Relaxed surfaces of Ni3Pt11 (P2/m)

Miller indices refer to the conventional cell with roughly a = 8.2 Å, b = 2.7 Å, c = 9.1 Å, beta = 95.8°. A slab's termination, or an adsorbate's site, needn't be the most stable one. Unless it was free, the lattice is the bulk crystal's, which may come from another functional.

A (001) slab (6 Ni and 22 Pt atoms, net moment 0.1 μB), relaxed in r2SCAN with the first 14 atoms held:
28
Lattice="2.7462 0 0 0 8.2557 0 0 0 31.5088" pbc="T T F"
Pt 0 6.632 6.037
Pt 1.373 0.6 6.557
Pt 0 2.779 7.184
Pt 1.373 5.032 7.786
Pt 0 7.259 8.694
Pt 1.373 1.279 9.305
Pt 0 3.597 9.823
Ni 1.373 5.945 10.403
Ni 0 0 11.025
Ni 1.373 2.311 11.647
Pt 0 4.659 12.227
Pt 1.373 6.974 12.788
Pt 0 0.972 13.413
Pt 1.373 3.203 14.159
Pt 0 5.507 14.851
Pt 1.373 7.801 15.51
Pt 0 1.839 16.19
Pt 1.373 4.145 16.894
Pt 0 6.385 17.616
Pt 1.373 0.391 18.236
Pt 0 2.708 18.845
Ni 1.373 5.037 19.38
Ni 0 7.358 19.99
Ni 1.373 1.396 20.6
Pt 0 3.864 21.287
Pt 1.373 6.103 21.773
Pt 0 0.033 22.385
Pt 1.373 2.245 22.959

A (001) slab (6 Ni and 22 Pt atoms), relaxed in r2SCAN with the first 14 atoms held:
28
Lattice="2.7462 0 0 0 8.2557 0 0 0 31.5088" pbc="T T F"
Pt 1.373 2.243 6.05
Pt 0 0.03 6.62
Pt 1.373 6.093 7.224
Pt 0 3.85 7.742
Ni 1.373 1.402 8.407
Ni 0 7.348 9.006
Ni 1.373 5.041 9.616
Pt 0 2.693 10.196
Pt 1.373 0.378 10.756
Pt 0 6.379 11.382
Pt 1.373 4.148 12.127
Pt 0 1.836 12.818
Pt 1.373 7.804 13.489
Pt 0 5.516 14.159
Pt 1.373 3.212 14.847
Pt 0 0.985 15.589
Pt 1.373 6.976 16.207
Pt 0 4.652 16.799
Ni 1.373 2.347 17.356
Ni 0 0.008 17.967
Ni 1.373 5.938 18.591
Pt 0 3.648 19.251
Pt 1.373 1.304 19.688
Pt 0 7.282 20.3
Pt 1.373 5.077 21.256
Pt 0 2.815 21.848
Pt 1.373 0.637 22.445
Pt 0 6.679 22.98

A (001) slab with H2O added as an adsorbate (2 H, 18 Ni, 1 O and 66 Pt atoms, net moment 0.1 μB), relaxed in r2SCAN with the first 42 atoms held:
87
Lattice="8.2387 0 0 0 8.2557 0 0 0 31.5088" pbc="T T F"
Pt 1.373 2.243 6.05
Pt 4.119 2.243 6.05
Pt 6.866 2.243 6.05
Pt 0 0.03 6.62
Pt 2.746 0.03 6.62
Pt 5.492 0.03 6.62
Pt 1.373 6.093 7.224
Pt 4.119 6.093 7.224
Pt 6.866 6.093 7.224
Pt 0 3.85 7.742
Pt 2.746 3.85 7.742
Pt 5.492 3.85 7.742
Ni 1.373 1.402 8.407
Ni 4.119 1.402 8.407
Ni 6.866 1.402 8.407
Ni 0 7.348 9.006
Ni 2.746 7.348 9.006
Ni 5.492 7.348 9.006
Ni 1.373 5.041 9.616
Ni 4.119 5.041 9.616
Ni 6.866 5.041 9.616
Pt 0 2.693 10.196
Pt 2.746 2.693 10.196
Pt 5.492 2.693 10.196
Pt 1.373 0.378 10.756
Pt 4.119 0.378 10.756
Pt 6.866 0.378 10.756
Pt 0 6.379 11.382
Pt 2.746 6.379 11.382
Pt 5.492 6.379 11.382
Pt 1.373 4.148 12.127
Pt 4.119 4.148 12.127
Pt 6.866 4.148 12.127
Pt 0 1.836 12.818
Pt 2.746 1.836 12.818
Pt 5.492 1.836 12.818
Pt 1.373 7.804 13.489
Pt 4.119 7.804 13.489
Pt 6.866 7.804 13.489
Pt 0 5.516 14.159
Pt 2.746 5.516 14.159
Pt 5.492 5.516 14.159
Pt 1.373 3.212 14.849
Pt 4.119 3.214 14.849
Pt 6.866 3.212 14.849
Pt 0 0.985 15.597
Pt 2.747 0.987 15.59
Pt 5.492 0.987 15.59
Pt 1.373 6.978 16.212
Pt 4.119 6.979 16.208
Pt 6.866 6.978 16.212
Pt 0 4.654 16.798
Pt 2.744 4.658 16.799
Pt 5.495 4.658 16.799
Ni 1.377 2.347 17.357
Ni 6.862 2.347 17.357
Ni 4.119 2.354 17.363
Ni 2.749 0.011 17.966
Ni 5.49 0.011 17.966
Ni 0 8.251 17.981
Ni 1.358 5.947 18.599
Ni 4.119 5.939 18.59
Ni 6.88 5.947 18.599
Pt 0 3.643 19.245
Pt 2.744 3.652 19.247
Pt 5.495 3.652 19.247
Pt 1.375 1.302 19.689
Pt 4.119 1.307 19.692
Pt 6.864 1.302 19.689
Pt 2.748 7.28 20.299
Pt 5.491 7.28 20.299
Pt 0 7.284 20.351
Pt 1.373 5.071 21.242
Pt 6.866 5.071 21.242
Pt 4.119 5.067 21.253
Pt 0 2.787 21.837
Pt 2.746 2.8 21.85
Pt 5.493 2.8 21.85
Pt 1.367 0.599 22.431
Pt 4.119 0.627 22.45
Pt 6.872 0.599 22.431
Pt 2.76 6.658 22.98
Pt 5.478 6.658 22.98
Pt 0 6.66 23.09
H 0.76 4.36 24.192
H 7.478 4.36 24.192
O 0 4.883 24.494

A (001) slab with H2O added as an adsorbate (2 H, 18 Ni, 1 O and 66 Pt atoms, net moment 0.3 μB), relaxed in r2SCAN with the first 42 atoms held:
87
Lattice="8.2387 0 0 0 8.2557 0 0 0 31.5088" pbc="T T F"
Pt 1.373 2.243 6.05
Pt 4.119 2.243 6.05
Pt 6.866 2.243 6.05
Pt 0 0.03 6.62
Pt 2.746 0.03 6.62
Pt 5.492 0.03 6.62
Pt 1.373 6.093 7.224
Pt 4.119 6.093 7.224
Pt 6.866 6.093 7.224
Pt 0 3.85 7.742
Pt 2.746 3.85 7.742
Pt 5.492 3.85 7.742
Ni 1.373 1.402 8.407
Ni 4.119 1.402 8.407
Ni 6.866 1.402 8.407
Ni 0 7.348 9.006
Ni 2.746 7.348 9.006
Ni 5.492 7.348 9.006
Ni 1.373 5.041 9.616
Ni 4.119 5.041 9.616
Ni 6.866 5.041 9.616
Pt 0 2.693 10.196
Pt 2.746 2.693 10.196
Pt 5.492 2.693 10.196
Pt 1.373 0.378 10.756
Pt 4.119 0.378 10.756
Pt 6.866 0.378 10.756
Pt 0 6.379 11.382
Pt 2.746 6.379 11.382
Pt 5.492 6.379 11.382
Pt 1.373 4.148 12.127
Pt 4.119 4.148 12.127
Pt 6.866 4.148 12.127
Pt 0 1.836 12.818
Pt 2.746 1.836 12.818
Pt 5.492 1.836 12.818
Pt 1.373 7.804 13.489
Pt 4.119 7.804 13.489
Pt 6.866 7.804 13.489
Pt 0 5.516 14.159
Pt 2.746 5.516 14.159
Pt 5.492 5.516 14.159
Pt 1.373 3.212 14.848
Pt 4.119 3.214 14.85
Pt 6.866 3.212 14.848
Pt 0 0.985 15.593
Pt 2.746 0.986 15.589
Pt 5.493 0.986 15.589
Pt 1.372 6.978 16.213
Pt 4.119 6.978 16.209
Pt 6.867 6.978 16.213
Pt 0 4.656 16.799
Pt 2.745 4.659 16.798
Pt 5.494 4.659 16.798
Ni 1.371 2.349 17.356
Ni 4.119 2.344 17.355
Ni 6.868 2.349 17.356
Ni 0 0.001 17.977
Ni 2.747 0.01 17.967
Ni 5.491 0.01 17.967
Ni 1.363 5.941 18.603
Ni 4.119 5.936 18.59
Ni 6.875 5.941 18.603
Pt 2.745 3.644 19.239
Pt 5.493 3.644 19.239
Pt 0 3.651 19.25
Pt 1.371 1.303 19.685
Pt 4.119 1.303 19.694
Pt 6.867 1.303 19.685
Pt 2.749 7.28 20.3
Pt 5.489 7.28 20.3
Pt 0 7.293 20.353
Pt 4.119 5.054 21.242
Pt 1.373 5.072 21.255
Pt 6.865 5.072 21.255
Pt 0 2.8 21.849
Pt 2.739 2.805 21.839
Pt 5.5 2.805 21.839
Pt 1.384 0.621 22.441
Pt 6.855 0.621 22.441
Pt 4.119 0.633 22.459
Pt 0 6.616 23.03
Pt 2.768 6.661 22.978
Pt 5.471 6.661 22.978
O 0 7.234 25.227
H 0.768 7.825 25.237
H 7.471 7.825 25.237

A (001) slab with H2O added as an adsorbate (2 H, 18 Ni, 1 O and 66 Pt atoms, net moment 0.1 μB), relaxed in r2SCAN with the first 42 atoms held:
87
Lattice="8.2387 0 0 0 8.2557 0 0 0 31.5088" pbc="T T F"
Pt 0 6.632 6.037
Pt 2.746 6.632 6.037
Pt 5.492 6.632 6.037
Pt 1.373 0.6 6.557
Pt 4.119 0.6 6.557
Pt 6.866 0.6 6.557
Pt 0 2.779 7.184
Pt 2.746 2.779 7.184
Pt 5.492 2.779 7.184
Pt 1.373 5.032 7.786
Pt 4.119 5.032 7.786
Pt 6.866 5.032 7.786
Pt 0 7.259 8.694
Pt 2.746 7.259 8.694
Pt 5.492 7.259 8.694
Pt 1.373 1.279 9.305
Pt 4.119 1.279 9.305
Pt 6.866 1.279 9.305
Pt 0 3.597 9.823
Pt 2.746 3.597 9.823
Pt 5.492 3.597 9.823
Ni 1.373 5.945 10.403
Ni 4.119 5.945 10.403
Ni 6.866 5.945 10.403
Ni 0 0 11.025
Ni 2.746 0 11.025
Ni 5.492 0 11.025
Ni 1.373 2.311 11.647
Ni 4.119 2.311 11.647
Ni 6.866 2.311 11.647
Pt 0 4.659 12.227
Pt 2.746 4.659 12.227
Pt 5.492 4.659 12.227
Pt 1.373 6.974 12.788
Pt 4.119 6.974 12.788
Pt 6.866 6.974 12.788
Pt 0 0.972 13.413
Pt 2.746 0.972 13.413
Pt 5.492 0.972 13.413
Pt 1.373 3.203 14.159
Pt 4.119 3.203 14.159
Pt 6.866 3.203 14.159
Pt 0 5.507 14.852
Pt 2.746 5.507 14.852
Pt 5.492 5.507 14.853
Pt 1.373 7.799 15.515
Pt 4.12 7.799 15.512
Pt 6.865 7.799 15.512
Pt 0.001 1.835 16.19
Pt 2.746 1.835 16.19
Pt 5.492 1.837 16.191
Pt 1.373 4.141 16.893
Pt 4.119 4.142 16.895
Pt 6.866 4.142 16.895
Pt 0.001 6.382 17.618
Pt 2.745 6.382 17.618
Pt 5.492 6.379 17.623
Pt 4.121 0.389 18.236
Pt 6.864 0.389 18.236
Pt 1.373 0.39 18.252
Pt 0.003 2.701 18.844
Pt 2.744 2.701 18.844
Pt 5.492 2.71 18.847
Ni 1.373 5.028 19.373
Ni 4.117 5.032 19.384
Ni 6.868 5.032 19.384
Ni 2.753 7.357 19.989
Ni 5.492 7.354 19.992
Ni 8.231 7.357 19.989
Ni 1.373 1.421 20.637
Ni 4.122 1.395 20.598
Ni 6.863 1.395 20.598
Pt 0 3.85 21.281
Pt 2.746 3.85 21.281
Pt 5.492 3.86 21.293
Pt 1.373 6.1 21.764
Pt 4.116 6.097 21.78
Pt 6.869 6.097 21.78
Pt 0.005 0.035 22.377
Pt 2.741 0.035 22.377
Pt 5.492 0.019 22.387
Pt 4.128 2.234 22.961
Pt 6.857 2.234 22.961
Pt 1.373 2.221 23.056
H 0.607 4.506 24.3
H 2.139 4.506 24.3
O 1.373 3.997 24.606

A (001) slab with NH3 added as an adsorbate (3 H, 1 N, 18 Ni and 66 Pt atoms, net moment 0.3 μB), relaxed in r2SCAN with the first 42 atoms held:
88
Lattice="8.2387 0 0 0 8.2557 0 0 0 31.5088" pbc="T T F"
Pt 1.373 2.243 6.05
Pt 4.119 2.243 6.05
Pt 6.866 2.243 6.05
Pt 0 0.03 6.62
Pt 2.746 0.03 6.62
Pt 5.492 0.03 6.62
Pt 1.373 6.093 7.224
Pt 4.119 6.093 7.224
Pt 6.866 6.093 7.224
Pt 0 3.85 7.742
Pt 2.746 3.85 7.742
Pt 5.492 3.85 7.742
Ni 1.373 1.402 8.407
Ni 4.119 1.402 8.407
Ni 6.866 1.402 8.407
Ni 0 7.348 9.006
Ni 2.746 7.348 9.006
Ni 5.492 7.348 9.006
Ni 1.373 5.041 9.616
Ni 4.119 5.041 9.616
Ni 6.866 5.041 9.616
Pt 0 2.693 10.196
Pt 2.746 2.693 10.196
Pt 5.492 2.693 10.196
Pt 1.373 0.378 10.756
Pt 4.119 0.378 10.756
Pt 6.866 0.378 10.756
Pt 0 6.379 11.382
Pt 2.746 6.379 11.382
Pt 5.492 6.379 11.382
Pt 1.373 4.148 12.127
Pt 4.119 4.148 12.127
Pt 6.866 4.148 12.127
Pt 0 1.836 12.818
Pt 2.746 1.836 12.818
Pt 5.492 1.836 12.818
Pt 1.373 7.804 13.489
Pt 4.119 7.804 13.489
Pt 6.866 7.804 13.489
Pt 0 5.516 14.159
Pt 2.746 5.516 14.159
Pt 5.492 5.516 14.159
Pt 1.373 3.211 14.848
Pt 4.119 3.214 14.849
Pt 6.866 3.211 14.848
Pt 0 0.984 15.596
Pt 2.747 0.987 15.588
Pt 5.492 0.987 15.588
Pt 1.372 6.978 16.214
Pt 4.119 6.979 16.208
Pt 6.866 6.978 16.214
Pt 0 4.652 16.799
Pt 2.743 4.66 16.798
Pt 5.495 4.66 16.798
Ni 1.377 2.344 17.357
Ni 6.862 2.344 17.357
Ni 4.119 2.354 17.362
Ni 2.749 0.014 17.965
Ni 5.49 0.014 17.965
Ni 0 8.253 17.98
Ni 1.353 5.949 18.603
Ni 4.119 5.938 18.589
Ni 6.885 5.949 18.603
Pt 0 3.638 19.244
Pt 2.744 3.65 19.242
Pt 5.495 3.65 19.242
Pt 1.375 1.302 19.693
Pt 4.119 1.306 19.692
Pt 6.864 1.302 19.693
Pt 2.748 7.282 20.296
Pt 5.49 7.282 20.296
Pt 0 7.291 20.367
Pt 1.372 5.069 21.233
Pt 4.119 5.069 21.247
Pt 6.866 5.069 21.233
Pt 0 2.785 21.844
Pt 2.751 2.804 21.844
Pt 5.487 2.804 21.844
Pt 1.369 0.597 22.433
Pt 6.87 0.597 22.433
Pt 4.119 0.625 22.456
Pt 2.762 6.656 22.98
Pt 5.476 6.656 22.98
Pt 0 6.646 23.108
H 0 4.179 23.985
N 0 5.058 24.514
H 0.829 5.087 25.097
H 7.41 5.087 25.097

A (001) slab with NH3 added as an adsorbate (3 H, 1 N, 18 Ni and 66 Pt atoms, net moment 0.2 μB), relaxed in r2SCAN with the first 42 atoms held:
88
Lattice="8.2387 0 0 0 8.2557 0 0 0 31.5088" pbc="T T F"
Pt 1.373 2.243 6.05
Pt 4.119 2.243 6.05
Pt 6.866 2.243 6.05
Pt 0 0.03 6.62
Pt 2.746 0.03 6.62
Pt 5.492 0.03 6.62
Pt 1.373 6.093 7.224
Pt 4.119 6.093 7.224
Pt 6.866 6.093 7.224
Pt 0 3.85 7.742
Pt 2.746 3.85 7.742
Pt 5.492 3.85 7.742
Ni 1.373 1.402 8.407
Ni 4.119 1.402 8.407
Ni 6.866 1.402 8.407
Ni 0 7.348 9.006
Ni 2.746 7.348 9.006
Ni 5.492 7.348 9.006
Ni 1.373 5.041 9.616
Ni 4.119 5.041 9.616
Ni 6.866 5.041 9.616
Pt 0 2.693 10.196
Pt 2.746 2.693 10.196
Pt 5.492 2.693 10.196
Pt 1.373 0.378 10.756
Pt 4.119 0.378 10.756
Pt 6.866 0.378 10.756
Pt 0 6.379 11.382
Pt 2.746 6.379 11.382
Pt 5.492 6.379 11.382
Pt 1.373 4.148 12.127
Pt 4.119 4.148 12.127
Pt 6.866 4.148 12.127
Pt 0 1.836 12.818
Pt 2.746 1.836 12.818
Pt 5.492 1.836 12.818
Pt 1.373 7.804 13.489
Pt 4.119 7.804 13.489
Pt 6.866 7.804 13.489
Pt 0 5.516 14.159
Pt 2.746 5.516 14.159
Pt 5.492 5.516 14.159
Pt 1.373 3.213 14.848
Pt 6.866 3.213 14.848
Pt 4.12 3.215 14.85
Pt 0.001 0.984 15.591
Pt 2.747 0.986 15.588
Pt 5.493 0.986 15.588
Pt 1.372 6.978 16.216
Pt 4.12 6.979 16.208
Pt 6.868 6.978 16.216
Pt 0.001 4.653 16.802
Pt 2.744 4.662 16.798
Pt 5.496 4.661 16.798
Ni 1.37 2.349 17.355
Ni 4.121 2.343 17.356
Ni 6.87 2.349 17.355
Ni 0.001 0.009 17.969
Ni 2.749 0.012 17.965
Ni 5.492 0.013 17.965
Ni 1.357 5.945 18.611
Ni 4.121 5.935 18.589
Ni 6.884 5.944 18.611
Pt 2.749 3.64 19.231
Pt 5.493 3.64 19.232
Pt 0.002 3.651 19.257
Pt 1.372 1.304 19.687
Pt 4.121 1.302 19.696
Pt 6.869 1.304 19.687
Pt 2.752 7.282 20.298
Pt 5.49 7.282 20.298
Pt 0.002 7.309 20.377
Pt 4.121 5.049 21.234
Pt 1.377 5.075 21.247
Pt 6.866 5.075 21.247
Pt 2.74 2.803 21.838
Pt 5.504 2.803 21.838
Pt 0.002 2.8 21.856
Pt 1.391 0.623 22.453
Pt 4.122 0.631 22.471
Pt 6.853 0.622 22.452
Pt 2.775 6.651 22.974
Pt 5.469 6.652 22.975
Pt 0.003 6.607 23.053
N 0.007 7.055 25.109
H 0.72 7.758 25.277
H 7.337 7.426 25.365
H 0.21 6.228 25.66
